Relaxed surfaces of TiAl3 (Pm-3m)

Miller indices refer to the conventional cell with roughly a = 4.0 Å. A slab's termination, or an adsorbate's site, needn't be the most stable one. Unless it was free, the lattice is the bulk crystal's, which may come from another functional.

A (111) slab (21 Al and 7 Ti atoms), relaxed in r2SCAN:
28
Lattice="5.5914 0 0 2.7957 4.8423 0 0 0 28.3962" pbc="T T F"
Al 1.404 0.811 7.164
Al 4.187 0.811 7.164
Al 2.796 3.221 7.164
Ti 5.591 3.228 7.484
Al 5.591 1.594 9.588
Al 4.176 4.045 9.588
Al 7.007 4.045 9.588
Ti 2.796 1.614 9.687
Ti 0 0 11.903
Al 2.796 0.005 11.91
Al 1.402 2.419 11.91
Al 4.19 2.419 11.91
Al 1.398 0.807 14.198
Al 4.194 0.807 14.198
Al 2.796 3.228 14.198
Ti 5.591 3.228 14.198
Ti 2.796 1.614 16.493
Al 5.591 1.61 16.486
Al 4.19 4.038 16.486
Al 6.993 4.038 16.486
Ti 0 0 18.709
Al 2.796 0.02 18.809
Al 1.415 2.411 18.809
Al 4.176 2.411 18.809
Ti 5.591 3.228 20.913
Al 1.392 0.803 21.233
Al 4.2 0.803 21.233
Al 2.796 3.236 21.233

A (100) slab (12 Al and 4 Ti atoms), relaxed in r2SCAN with the first 8 atoms held:
16
Lattice="3.9537 0 0 0 3.9537 0 0 0 28.5381" pbc="T T F"
Ti 0 0 11.304
Al 1.977 1.977 11.304
Al 1.977 0 13.281
Al 0 1.977 13.281
Ti 0 0 15.257
Al 1.977 1.977 15.257
Al 1.977 0 17.234
Al 0 1.977 17.234
Al 1.977 1.977 7.217
Ti 0 0 7.48
Al 1.977 0 9.298
Al 0 1.977 9.298
Ti 0 0 19.197
Al 1.977 1.977 19.246
Al 1.977 0 21.23
Al 0 1.977 21.23

A (211) slab (42 Al and 14 Ti atoms), relaxed in r2SCAN:
56
Lattice="5.5914 0 0 0 13.6962 0 0 0 25.9988" pbc="T T F"
Al 0 11.509 7.327
Ti 2.796 11.485 7.56
Al 1.401 0.085 8.017
Al 4.19 0.085 8.017
Al 1.391 6.936 8.077
Al 4.201 6.936 8.077
Al 2.796 2.325 8.808
Al 2.796 9.112 8.847
Ti 0 9.171 9.038
Ti 0 2.221 9.106
Al 1.383 4.571 9.606
Al 4.208 4.571 9.606
Al 1.383 11.435 9.78
Al 4.208 11.435 9.78
Al 0 6.826 10.518
Ti 2.796 6.822 10.593
Al 0 13.684 10.556
Ti 2.796 13.686 10.621
Al 1.413 2.29 11.367
Al 4.179 2.29 11.367
Al 1.402 9.129 11.388
Al 4.19 9.129 11.388
Al 2.796 4.564 12.129
Ti 0 4.565 12.203
Ti 0 11.411 12.208
Al 2.796 11.412 12.208
Al 1.398 0 12.999
Al 4.194 0 12.999
Al 1.398 6.848 12.999
Al 4.194 6.848 12.999
Al 0 2.285 13.791
Ti 2.796 2.285 13.791
Ti 2.796 9.132 13.796
Al 0 9.132 13.87
Al 1.394 4.567 14.611
Al 4.198 4.567 14.611
Al 1.383 11.406 14.632
Al 4.208 11.406 14.632
Ti 0 0.01 15.377
Al 2.796 0.012 15.442
Ti 0 6.874 15.406
Al 2.796 6.871 15.48
Al 1.412 2.261 16.219
Al 4.179 2.261 16.219
Al 1.412 9.125 16.393
Al 4.179 9.125 16.393
Ti 2.796 11.475 16.893
Ti 2.796 4.525 16.96
Al 0 4.584 17.152
Al 0 11.371 17.191
Al 1.405 6.761 17.922
Al 4.186 6.761 17.922
Al 1.395 13.611 17.981
Al 4.197 13.611 17.981
Ti 0 2.211 18.439
Al 2.796 2.188 18.672

A (311) slab (27 Al and 9 Ti atoms), relaxed in r2SCAN with the first 16 atoms held:
36
Lattice="5.5914 0 0 2.7957 9.2724 0 0 0 25.4289" pbc="T T F"
Al 1.398 3.793 10.926
Al 4.194 3.793 10.926
Al 2.796 8.429 10.926
Ti 5.591 8.429 10.926
Al 1.398 1.264 12.118
Al 4.194 1.264 12.118
Ti 2.796 5.901 12.118
Al 5.591 5.901 12.118
Al 2.796 3.372 13.31
Ti 5.591 3.372 13.31
Al 4.194 8.008 13.31
Al 6.989 8.008 13.31
Ti 2.796 0.843 14.503
Al 5.591 0.843 14.503
Al 4.194 5.479 14.503
Al 6.989 5.479 14.503
Al 2.796 6.765 7.33
Ti 5.591 6.729 7.57
Al 4.183 8.907 8.394
Al 6.999 8.907 8.394
Al 5.591 4.167 8.478
Ti 2.796 4.294 8.682
Al 2.796 1.69 9.576
Ti 5.591 1.664 9.779
Al 4.176 6.349 9.753
Al 7.007 6.349 9.753
Ti 2.796 7.576 15.623
Al 5.591 7.62 15.725
Al 1.386 2.922 15.835
Al 4.205 2.922 15.835
Ti 5.591 5.124 16.738
Al 1.393 0.37 16.927
Al 4.199 0.37 16.927
Al 2.796 4.983 17.013
Al 4.188 7.065 18.106
Al 6.995 7.065 18.106

A (211) slab (21 Al and 7 Ti atoms), relaxed in r2SCAN with the first 12 atoms held:
28
Lattice="5.5914 0 0 0 6.8481 0 0 0 25.1917" pbc="T T F"
Al 0 0 10.578
Ti 2.796 0 10.578
Al 1.398 2.283 11.385
Al 4.194 2.283 11.385
Ti 0 4.565 12.192
Al 2.796 4.565 12.192
Al 1.398 0 12.999
Al 4.194 0 12.999
Al 0 2.283 13.806
Ti 2.796 2.283 13.806
Al 1.398 4.565 14.613
Al 4.194 4.565 14.613
Al 0 4.61 7.303
Ti 2.796 4.608 7.549
Al 1.388 0.04 8.007
Al 4.203 0.04 8.007
Al 2.796 2.246 8.848
Ti 0 2.276 9.019
Al 1.374 4.583 9.763
Al 4.218 4.583 9.763
Ti 0 0.035 15.373
Al 2.796 0.043 15.459
Al 1.404 2.273 16.366
Al 4.187 2.273 16.366
Ti 2.796 4.594 16.88
Al 0 4.501 17.174
Al 1.388 6.722 17.899
Al 4.204 6.722 17.899

A (311) slab (27 Al and 9 Ti atoms), relaxed in r2SCAN:
36
Lattice="5.5914 0 0 2.7957 9.2724 0 0 0 24.2368" pbc="T T F"
Al 5.591 4.256 7.321
Al 4.187 8.915 7.279
Al 6.996 8.915 7.279
Ti 2.796 4.193 7.539
Al 2.796 1.659 8.411
Al 4.182 6.354 8.409
Al 7.001 6.354 8.409
Ti 5.591 1.698 8.603
Al 1.386 3.794 9.732
Al 4.205 3.794 9.732
Al 2.796 8.413 9.675
Ti 5.591 8.406 9.765
Al 1.399 1.261 10.918
Al 4.192 1.261 10.918
Ti 2.796 5.891 10.95
Al 5.591 5.904 10.879
Al 2.796 3.372 12.118
Ti 5.591 3.372 12.118
Al 4.194 8.008 12.118
Al 6.989 8.008 12.118
Ti 2.796 0.852 13.287
Al 4.192 5.483 13.318
Al 6.991 5.483 13.318
Al 5.591 0.84 13.358
Al 1.386 2.95 14.505
Al 4.205 2.95 14.505
Ti 2.796 7.61 14.472
Al 5.591 7.603 14.561
Ti 5.591 5.045 15.634
Al 1.41 0.389 15.828
Al 4.182 0.389 15.828
Al 2.796 5.085 15.826
Ti 2.796 2.55 16.698
Al 5.591 2.487 16.916
Al 4.2 7.101 16.957
Al 6.983 7.101 16.957
